Relaxed structures from a DFT study of an adatom of S on free-standing monolayer WS2 (2H) under 4% biaxial tension

They can include metastable forms and reference structures, such as a clean host or a free molecule. Learned potentials proposed many of the starting structures, and made any amorphous part.

A slab (S73W36, charge -1, net moment 1 μB), relaxed in r2SCAN+rVV10:
109
Lattice="19.7807 0 0 -9.8903 17.1306 0 0 0 19" pbc="T T F"
S 9.891 1.896 7.529
S 4.94 4.729 7.532
S 8.239 4.73 7.505
S 11.543 4.73 7.505
S 14.839 4.727 7.532
S -3.294 7.63 7.478
S -0.001 7.626 7.507
S 3.296 7.633 7.476
S 6.592 7.587 7.473
S 9.89 7.579 7.47
S 13.19 7.585 7.472
S 8.236 10.438 7.458
S 11.546 10.438 7.458
S -4.933 10.466 7.464
S -1.644 10.489 7.477
S 1.645 10.49 7.477
S 4.932 10.468 7.463
S -6.568 13.306 7.491
S -3.294 13.344 7.5
S 0.001 13.348 7.499
S 3.296 13.344 7.5
S 6.567 13.306 7.489
S 9.888 13.291 7.49
S -1.658 16.193 7.53
S 1.66 16.194 7.53
S 3.242 1.906 7.647
S 6.569 1.895 7.555
S 13.212 1.895 7.553
S 16.54 1.907 7.646
S -1.643 4.769 7.582
S 1.644 4.774 7.581
S -8.259 16.165 7.636
S -4.98 16.202 7.576
S 4.982 16.204 7.578
S 8.258 16.165 7.635
S 0.001 1.831 7.973
W 8.241 2.848 9.048
W 11.542 2.848 9.049
W 6.6 5.704 9.02
W 9.89 5.694 9.012
W 13.182 5.704 9.02
W -3.325 5.768 9.035
W 3.324 5.774 9.034
W 8.242 8.542 8.983
W 11.54 8.542 8.983
W -1.654 8.6 9.006
W 1.655 8.599 9.006
W 4.951 8.574 8.987
W 14.83 8.571 8.988
W -3.294 11.425 8.999
W 0 11.437 9.005
W 3.295 11.426 8.999
W 6.583 11.387 8.986
W 9.891 11.37 8.983
W 13.197 11.386 8.986
W 8.211 14.179 9.035
W 11.565 14.18 9.036
W -4.936 14.258 9.04
W -1.646 14.279 9.03
W 1.648 14.28 9.03
W 4.939 14.257 9.04
W 0.002 17.128 9.049
W 4.943 2.852 9.097
W 14.836 2.851 9.098
W 0.001 5.775 9.077
W -3.297 17.125 9.072
W 3.297 17.127 9.072
W -1.71 2.994 9.225
W 1.712 3.001 9.223
W -6.6 17.102 9.157
W 6.605 17.108 9.158
W 9.887 16.888 9.305
S 8.248 4.764 10.547
S 11.534 4.765 10.547
S 6.599 7.619 10.515
S 9.89 7.605 10.511
S 13.182 7.618 10.516
S -3.318 7.677 10.53
S -0.001 7.697 10.549
S 3.319 7.679 10.531
S 8.239 10.431 10.502
S 11.542 10.431 10.502
S -4.944 10.459 10.512
S -1.65 10.492 10.524
S 1.651 10.492 10.524
S 4.943 10.46 10.512
S -6.563 13.238 10.541
S 6.563 13.238 10.542
S 9.888 13.22 10.535
S -3.286 13.306 10.544
S 0 13.322 10.543
S 3.288 13.306 10.544
S 6.612 1.902 10.592
S 9.891 1.902 10.568
S 13.169 1.902 10.594
S 4.965 4.795 10.567
S 14.814 4.794 10.568
S -1.733 4.964 10.627
S 1.733 4.969 10.625
S -4.912 16.138 10.607
S 4.913 16.14 10.607
S -1.638 16.166 10.571
S 1.64 16.167 10.572
S 3.325 1.91 10.671
S 16.455 1.913 10.675
S -8.138 15.935 10.652
S 8.136 15.934 10.653
S 0.002 2.755 11
S 0.003 0.828 11.542

A slab (S73W36, charge -1, net moment 1 μB), relaxed in r2SCAN+rVV10:
109
Lattice="19.7807 0 0 -9.8903 17.1306 0 0 0 19" pbc="T T F"
S 3.315 1.899 7.038
S 6.599 1.901 7.049
S 13.182 1.901 7.05
S 16.466 1.899 7.038
S -1.652 4.776 7.038
S 1.653 4.776 7.038
S 8.242 10.468 7.05
S 11.539 10.468 7.05
S -6.588 13.32 7.049
S 6.589 13.32 7.049
S -8.229 16.166 7.037
S 8.23 16.166 7.037
S 0 1.902 7.087
S 9.891 1.901 7.052
S 4.948 4.758 7.05
S 8.244 4.758 7.05
S 11.538 4.758 7.05
S 14.834 4.758 7.051
S -3.298 7.619 7.05
S 0 7.616 7.053
S 3.299 7.619 7.05
S 6.594 7.614 7.05
S 9.891 7.613 7.05
S 13.187 7.614 7.05
S -4.944 10.469 7.052
S -1.647 10.471 7.053
S 1.648 10.471 7.053
S 4.945 10.469 7.052
S -3.295 13.323 7.052
S 0 13.323 7.054
S 3.296 13.323 7.052
S 9.891 13.321 7.05
S -4.943 16.177 7.053
S -1.647 16.178 7.053
S 1.647 16.178 7.053
S 4.943 16.177 7.053
W 3.295 0 8.568
W 6.596 0 8.571
W 9.891 -0.001 8.572
W 13.185 0 8.571
W 16.486 0 8.568
W 1.69 2.878 8.554
W 4.951 2.85 8.567
W 8.244 2.855 8.57
W 11.538 2.855 8.571
W 14.83 2.85 8.567
W 18.091 2.878 8.554
W -3.296 5.716 8.567
W 0 5.709 8.568
W 3.296 5.716 8.567
W 6.596 5.711 8.569
W 9.891 5.71 8.57
W 13.186 5.711 8.569
W -4.946 8.566 8.571
W -1.649 8.568 8.571
W 1.65 8.568 8.571
W 4.947 8.566 8.57
W 8.242 8.565 8.57
W 11.539 8.565 8.57
W -6.593 11.419 8.57
W -3.296 11.421 8.572
W 0 11.421 8.573
W 3.297 11.421 8.572
W 6.594 11.419 8.57
W 9.891 11.419 8.569
W -8.236 14.273 8.567
W -4.944 14.273 8.571
W -1.648 14.275 8.573
W 1.649 14.275 8.573
W 4.944 14.273 8.571
W 8.236 14.273 8.567
W 9.891 17.081 8.554
S 0 1.902 10.023
S 3.301 1.907 10.087
S 6.596 1.903 10.09
S 9.891 1.903 10.091
S 13.185 1.903 10.091
S 16.48 1.907 10.087
S -1.653 4.76 10.087
S 1.654 4.76 10.087
S 4.947 4.758 10.086
S 8.243 4.759 10.089
S 11.538 4.759 10.089
S 14.835 4.758 10.086
S -3.298 7.616 10.09
S 0 7.611 10.089
S 3.299 7.616 10.09
S 6.594 7.613 10.089
S 9.891 7.613 10.089
S 13.187 7.613 10.089
S -4.946 10.468 10.091
S -1.648 10.469 10.092
S 1.648 10.469 10.092
S 4.946 10.468 10.091
S 8.243 10.468 10.089
S 11.538 10.468 10.089
S -6.592 13.321 10.09
S -3.297 13.324 10.092
S 0 13.323 10.092
S 3.297 13.324 10.092
S 6.592 13.322 10.09
S 9.891 13.322 10.086
S -8.243 16.173 10.088
S -4.947 16.179 10.088
S -1.648 16.179 10.092
S 1.648 16.179 10.092
S 4.948 16.179 10.088
S 8.244 16.173 10.088
S 0.001 1.899 11.963

A slab (S73W36, charge -2, net moment 2 μB), relaxed in r2SCAN+rVV10:
109
Lattice="19.7807 0 0 -9.8903 17.1306 0 0 0 19" pbc="T T F"
S 9.89 1.894 7.532
S 4.938 4.726 7.537
S 8.237 4.728 7.508
S 11.542 4.728 7.508
S 14.841 4.726 7.537
S -3.295 7.633 7.48
S -0.001 7.629 7.511
S 3.294 7.632 7.48
S 6.59 7.584 7.475
S 9.89 7.576 7.471
S 13.189 7.584 7.475
S 8.236 10.436 7.46
S 11.544 10.436 7.461
S -4.934 10.466 7.465
S -1.645 10.491 7.479
S 1.644 10.491 7.479
S 4.932 10.466 7.465
S -6.567 13.304 7.494
S -3.295 13.344 7.503
S -0.001 13.348 7.501
S 3.294 13.344 7.502
S 6.565 13.304 7.494
S 9.89 13.29 7.498
S -1.66 16.193 7.534
S 1.658 16.193 7.534
S 6.566 1.894 7.559
S 13.213 1.894 7.559
S -1.643 4.777 7.589
S 1.642 4.777 7.59
S -8.257 16.159 7.644
S -4.982 16.201 7.584
S 4.981 16.201 7.583
S 8.256 16.159 7.644
S 3.238 1.904 7.657
S 16.542 1.904 7.657
S -0.001 1.82 8.006
W 6.598 5.702 9.021
W 9.89 5.692 9.012
W 13.181 5.702 9.021
W -3.326 5.774 9.037
W 3.325 5.773 9.038
W 8.241 8.54 8.983
W 11.538 8.54 8.983
W -4.952 8.573 8.987
W -1.654 8.602 9.007
W 1.653 8.602 9.007
W 4.95 8.573 8.987
W -3.296 11.426 8.999
W -0.001 11.439 9.004
W 3.294 11.426 8.999
W 6.582 11.384 8.986
W 9.89 11.367 8.984
W 13.197 11.384 8.986
W 8.21 14.175 9.041
W 11.569 14.175 9.041
W -4.936 14.255 9.043
W -1.647 14.279 9.031
W 1.646 14.279 9.031
W 4.935 14.255 9.042
W 8.24 2.846 9.05
W 11.539 2.846 9.05
W 4.943 2.852 9.101
W 14.836 2.851 9.101
W -0.001 5.783 9.082
W -3.297 17.124 9.075
W -0.001 17.128 9.05
W 3.296 17.124 9.075
W -1.716 3.006 9.232
W 1.714 3.006 9.232
W -6.602 17.096 9.164
W 6.601 17.096 9.163
W 9.89 16.859 9.318
S 8.247 4.763 10.545
S 11.532 4.763 10.545
S 6.598 7.618 10.513
S 9.89 7.603 10.509
S 13.182 7.618 10.513
S -3.32 7.682 10.529
S 3.319 7.682 10.529
S 8.238 10.428 10.5
S 11.542 10.428 10.5
S -4.944 10.458 10.51
S -1.651 10.494 10.522
S 1.65 10.494 10.522
S 4.942 10.458 10.51
S -6.56 13.233 10.542
S 6.559 13.233 10.542
S 9.89 13.214 10.536
S -3.286 13.304 10.543
S -0.001 13.321 10.541
S 3.285 13.304 10.543
S 6.611 1.901 10.593
S 9.89 1.9 10.568
S 13.168 1.901 10.593
S 4.965 4.794 10.568
S 14.814 4.794 10.568
S -1.734 4.974 10.629
S 1.732 4.974 10.629
S -0.001 7.704 10.55
S -4.91 16.134 10.609
S 4.909 16.134 10.609
S -1.639 16.165 10.57
S 1.638 16.165 10.57
S 3.325 1.908 10.674
S 16.454 1.908 10.674
S -8.13 15.924 10.662
S 8.129 15.924 10.662
S -0.001 2.756 11.003
S 0 0.825 11.54

A slab (S73W36, charge -2), relaxed in r2SCAN+rVV10:
109
Lattice="19.7807 0 0 -9.8903 17.1306 0 0 0 19" pbc="T T F"
S 9.891 1.894 7.53
S 4.94 4.725 7.534
S 8.238 4.727 7.506
S 11.543 4.727 7.506
S 14.842 4.725 7.534
S -3.294 7.63 7.478
S 0.001 7.625 7.51
S 3.295 7.63 7.478
S 6.592 7.583 7.473
S 9.891 7.576 7.469
S 13.19 7.583 7.473
S 8.236 10.436 7.459
S 11.545 10.436 7.459
S -4.932 10.465 7.463
S -1.644 10.488 7.479
S 1.645 10.488 7.479
S 4.933 10.465 7.463
S -6.566 13.303 7.492
S -3.294 13.343 7.501
S 0.001 13.347 7.5
S 3.296 13.343 7.501
S 6.568 13.304 7.492
S 9.891 13.289 7.494
S -1.659 16.192 7.532
S 1.66 16.192 7.532
S 6.568 1.893 7.556
S 13.214 1.893 7.557
S -1.642 4.771 7.587
S 1.644 4.772 7.587
S -8.258 16.161 7.642
S -4.981 16.201 7.581
S 4.983 16.201 7.581
S 8.259 16.161 7.642
S 3.24 1.903 7.653
S 16.542 1.903 7.653
S 0.001 1.823 7.996
W 8.241 2.845 9.047
W 11.541 2.845 9.047
W 6.599 5.701 9.019
W 9.891 5.692 9.01
W 13.182 5.701 9.019
W -3.324 5.771 9.035
W 3.326 5.771 9.035
W 8.242 8.539 8.981
W 11.54 8.539 8.981
W -4.95 8.571 8.985
W -1.653 8.599 9.005
W 1.655 8.599 9.005
W 4.952 8.571 8.986
W -3.295 11.424 8.997
W 0.001 11.436 9.003
W 3.296 11.424 8.997
W 6.584 11.384 8.984
W 9.891 11.367 8.982
W 13.198 11.384 8.984
W 8.214 14.174 9.038
W 11.568 14.174 9.038
W -4.936 14.255 9.04
W -1.646 14.278 9.029
W 1.648 14.278 9.029
W 4.938 14.255 9.041
W 0.001 17.127 9.048
W 4.944 2.85 9.098
W 14.838 2.85 9.099
W 0.001 5.777 9.08
W -3.296 17.124 9.072
W 3.298 17.124 9.072
W -1.714 3 9.23
W 1.716 3 9.229
W -6.601 17.1 9.16
W 6.602 17.099 9.161
W 9.891 16.872 9.314
S 8.248 4.762 10.542
S 11.534 4.762 10.542
S 6.599 7.617 10.511
S 9.891 7.603 10.507
S 13.182 7.617 10.511
S -3.319 7.679 10.527
S 0.001 7.699 10.547
S 3.32 7.679 10.527
S 8.239 10.428 10.498
S 11.543 10.428 10.498
S -4.943 10.457 10.508
S -1.65 10.492 10.52
S 1.651 10.492 10.52
S 4.944 10.457 10.508
S -6.56 13.233 10.539
S 6.562 13.233 10.539
S 9.891 13.215 10.534
S -3.286 13.303 10.54
S 0.001 13.32 10.539
S 3.287 13.303 10.541
S 6.613 1.9 10.59
S 9.891 1.9 10.565
S 13.169 1.9 10.59
S 4.966 4.793 10.565
S 14.815 4.793 10.565
S -1.733 4.969 10.626
S 1.734 4.969 10.626
S -4.91 16.135 10.606
S 4.911 16.135 10.606
S -1.638 16.164 10.568
S 1.639 16.164 10.568
S 3.328 1.909 10.673
S 16.454 1.909 10.673
S -8.131 15.927 10.655
S 8.133 15.927 10.656
S 0.001 2.755 11.002
S 0.003 0.825 11.541

A slab (S73W36, charge -2), relaxed in r2SCAN+rVV10:
109
Lattice="19.7807 0 0 -9.8903 17.1306 0 0 0 19" pbc="T T F"
S 3.314 1.898 7.036
S 6.599 1.901 7.046
S 9.891 1.902 7.047
S 13.182 1.901 7.046
S 16.468 1.898 7.037
S -1.652 4.775 7.037
S 1.653 4.775 7.036
S 4.947 4.759 7.047
S 8.243 4.758 7.046
S 11.538 4.758 7.046
S 14.834 4.759 7.047
S -3.298 7.619 7.046
S 0 7.616 7.05
S 3.298 7.619 7.046
S 6.594 7.614 7.046
S 9.891 7.613 7.046
S 13.187 7.614 7.046
S -4.944 10.469 7.047
S -1.648 10.47 7.049
S 1.648 10.47 7.049
S 4.944 10.469 7.047
S 8.242 10.468 7.046
S 11.54 10.468 7.046
S -6.589 13.32 7.046
S -3.295 13.323 7.049
S 0 13.324 7.049
S 3.295 13.323 7.049
S 6.59 13.32 7.046
S 9.891 13.322 7.047
S -8.229 16.166 7.036
S -4.943 16.177 7.049
S -1.647 16.177 7.049
S 1.647 16.177 7.049
S 4.943 16.177 7.05
S 8.23 16.166 7.036
S 0 1.903 7.091
W 3.296 0 8.563
W 6.596 -0.001 8.565
W 9.89 -0.001 8.566
W 13.185 -0.001 8.565
W 16.485 0 8.563
W 1.693 2.88 8.553
W 4.951 2.851 8.562
W 8.244 2.855 8.563
W 11.537 2.855 8.564
W 14.831 2.851 8.562
W 18.089 2.88 8.553
W -3.296 5.716 8.562
W 0 5.709 8.563
W 3.296 5.716 8.562
W 6.595 5.711 8.562
W 9.891 5.71 8.563
W 13.186 5.711 8.562
W -4.946 8.566 8.564
W -1.649 8.568 8.565
W 1.65 8.568 8.565
W 4.946 8.566 8.564
W 8.242 8.565 8.563
W 11.539 8.565 8.563
W -6.593 11.419 8.564
W -3.296 11.42 8.566
W 0 11.421 8.566
W 3.297 11.42 8.566
W 6.593 11.419 8.564
W 9.891 11.418 8.562
W -8.236 14.272 8.562
W -4.943 14.273 8.565
W -1.648 14.275 8.566
W 1.648 14.275 8.566
W 4.944 14.273 8.565
W 8.237 14.272 8.562
W 9.891 17.079 8.552
S 0.001 1.903 10.016
S 3.304 1.906 10.08
S 6.597 1.903 10.081
S 9.89 1.904 10.081
S 13.184 1.903 10.081
S 16.477 1.906 10.08
S -1.654 4.763 10.08
S 1.655 4.763 10.08
S 4.947 4.759 10.077
S 8.243 4.759 10.08
S 11.538 4.759 10.08
S 14.834 4.759 10.077
S -3.298 7.616 10.081
S 0 7.613 10.08
S 3.299 7.616 10.081
S 6.595 7.613 10.08
S 9.891 7.613 10.079
S 13.186 7.613 10.08
S -4.945 10.468 10.081
S -1.648 10.469 10.083
S 1.649 10.469 10.083
S 4.946 10.468 10.081
S 8.243 10.468 10.08
S 11.539 10.468 10.08
S -6.591 13.321 10.081
S -3.296 13.323 10.083
S 0 13.324 10.083
S 3.296 13.323 10.083
S 6.592 13.32 10.081
S 9.891 13.322 10.077
S -8.241 16.171 10.08
S -4.946 16.179 10.08
S -1.648 16.178 10.083
S 1.648 16.178 10.083
S 4.946 16.179 10.08
S 8.241 16.171 10.08
S 0.003 1.901 11.964

A slab (S73W36), relaxed in rev-vdW-DF2:
109
Lattice="19.801 0 0 -9.9005 17.1482 0 0 0 19" pbc="T T F"
S 0.005 1.925 7.018
S 3.303 1.907 7.033
S 6.602 1.905 7.034
S 9.9 1.905 7.034
S 13.199 1.907 7.033
S 16.496 1.924 7.018
S -1.65 4.766 7.036
S 1.652 4.77 7.033
S 4.951 4.764 7.033
S 8.251 4.763 7.034
S 11.55 4.764 7.034
S 14.85 4.77 7.033
S -3.3 7.623 7.036
S 0 7.623 7.036
S 3.299 7.622 7.036
S 6.6 7.62 7.033
S 9.901 7.62 7.034
S 13.202 7.622 7.036
S -4.949 10.479 7.036
S -1.65 10.479 7.038
S 1.649 10.479 7.036
S 4.946 10.475 7.033
S 8.251 10.477 7.033
S 11.555 10.475 7.033
S -6.598 13.336 7.036
S -3.299 13.336 7.036
S -0.001 13.336 7.037
S 3.298 13.336 7.036
S 6.587 13.324 7.018
S 9.914 13.323 7.018
S -8.231 16.19 7.018
S -4.944 16.194 7.033
S -1.65 16.194 7.036
S 1.644 16.194 7.033
S 4.931 16.191 7.018
S 8.25 16.196 7.063
W 0.041 0.024 8.545
W 16.46 0.024 8.546
W 8.251 14.243 8.546
W 6.601 0 8.568
W 9.9 0 8.568
W -1.65 2.855 8.563
W 1.649 2.864 8.563
W 4.952 2.859 8.566
W 8.251 2.858 8.567
W 11.549 2.859 8.566
W 14.852 2.865 8.564
W -3.302 5.718 8.569
W 0.002 5.718 8.569
W 3.301 5.717 8.568
W 6.6 5.716 8.567
W 9.901 5.716 8.567
W 13.2 5.717 8.568
W -4.949 8.574 8.57
W -1.65 8.574 8.571
W 1.65 8.574 8.57
W 4.95 8.573 8.568
W 8.251 8.572 8.566
W 11.551 8.573 8.568
W -6.599 11.43 8.569
W -3.3 11.432 8.571
W 0 11.432 8.571
W 3.299 11.43 8.569
W 6.594 11.43 8.563
W 9.907 11.43 8.563
W -8.253 14.292 8.563
W -4.948 14.291 8.569
W -1.65 14.289 8.57
W 1.648 14.291 8.569
W 4.953 14.292 8.563
W -6.595 17.144 8.563
W 3.295 17.144 8.564
S 8.251 16.196 10.03
S 0.006 1.904 10.096
S 3.3 1.905 10.096
S 6.6 1.906 10.101
S 9.9 1.906 10.101
S 13.201 1.906 10.097
S 16.496 1.905 10.096
S -1.65 4.76 10.099
S 1.651 4.765 10.101
S 4.951 4.763 10.101
S 8.25 4.763 10.1
S 11.55 4.763 10.101
S 14.85 4.765 10.101
S -3.3 7.621 10.104
S 0 7.621 10.104
S 3.301 7.621 10.102
S 6.601 7.621 10.101
S 9.9 7.621 10.101
S 13.2 7.621 10.102
S -4.95 10.48 10.104
S -1.65 10.479 10.104
S 1.65 10.48 10.104
S 4.95 10.478 10.101
S 8.251 10.479 10.096
S 11.552 10.478 10.101
S -6.603 13.339 10.099
S -3.3 13.338 10.104
S 0 13.338 10.104
S 3.303 13.339 10.099
S 6.604 13.333 10.096
S 9.897 13.333 10.096
S -8.249 16.201 10.096
S -4.948 16.196 10.101
S -1.65 16.196 10.102
S 1.648 16.196 10.102
S 4.949 16.2 10.096
S 8.254 16.197 11.982
